Relaxed point defects in Na3VSe4 (I-42d)

Each is one defect in a periodic cell, named by the atoms that it adds and removes. Nearby atoms may have rearranged, and its site needn't be the most stable one. Unless it was free, the lattice is the bulk crystal's, which may come from another functional.

One interstitial Ag atom (AgNa18Se24V6, net moment 1 μB), relaxed in r2SCAN+rVV10 with the lattice free:
49
Lattice="0.0031 -10.094 0.0035 10.1448 -0.003 -0.0597 15.1456 15.1325 11.6948" pbc="T T T"
V 5.078 -5.046 -0.018
Na 10.115 0.064 0.018
Se 3.262 -0.383 0.628
Se 6.907 0.402 0.619
Na 7.283 -2.518 0.907
Na 2.878 -7.559 1.021
Se 6.912 -5.426 1.278
Se 3.255 -4.648 1.29
Na 10.175 -5.005 1.921
V 5.088 0.001 1.936
Se 9.824 -1.799 2.467
Se 10.539 1.861 2.569
Na 12.712 -2.219 2.873
Na 7.615 2.192 2.914
Se 5.485 -1.838 3.228
Se 4.699 1.808 3.275
Na 5.041 -5.07 3.848
V 10.185 0.001 3.836
Se 8.272 4.637 4.507
Se 12.02 5.409 4.461
Na 8.027 -2.49 4.646
Na 12.327 2.528 4.869
Se 12.01 -0.393 5.136
Se 8.358 0.331 5.161
Na 15.17 -0.031 5.768
V 10.206 5.017 5.827
Se 14.762 3.198 6.487
Se 15.46 6.898 6.469
Na 17.748 2.646 6.728
Ag 17.718 5.631 6.815
Na 12.608 7.245 6.757
Se 10.494 3.158 7.173
Se 9.801 6.93 7.177
Na 10.121 0 7.793
V 15.088 5.022 7.785
Se 13.283 9.677 8.441
Se 16.924 10.46 8.392
Na 12.898 2.499 8.742
Na 17.344 7.659 8.954
Se 16.935 4.611 9.126
Se 13.288 5.422 9.098
Na 20.274 5.014 9.69
V 15.106 10.099 9.731
Se 19.829 8.245 10.395
Se 20.602 11.899 10.351
Na 22.735 7.901 10.688
Na 17.69 12.235 10.704
Se 14.74 11.95 10.997
Se 15.497 8.31 11.105
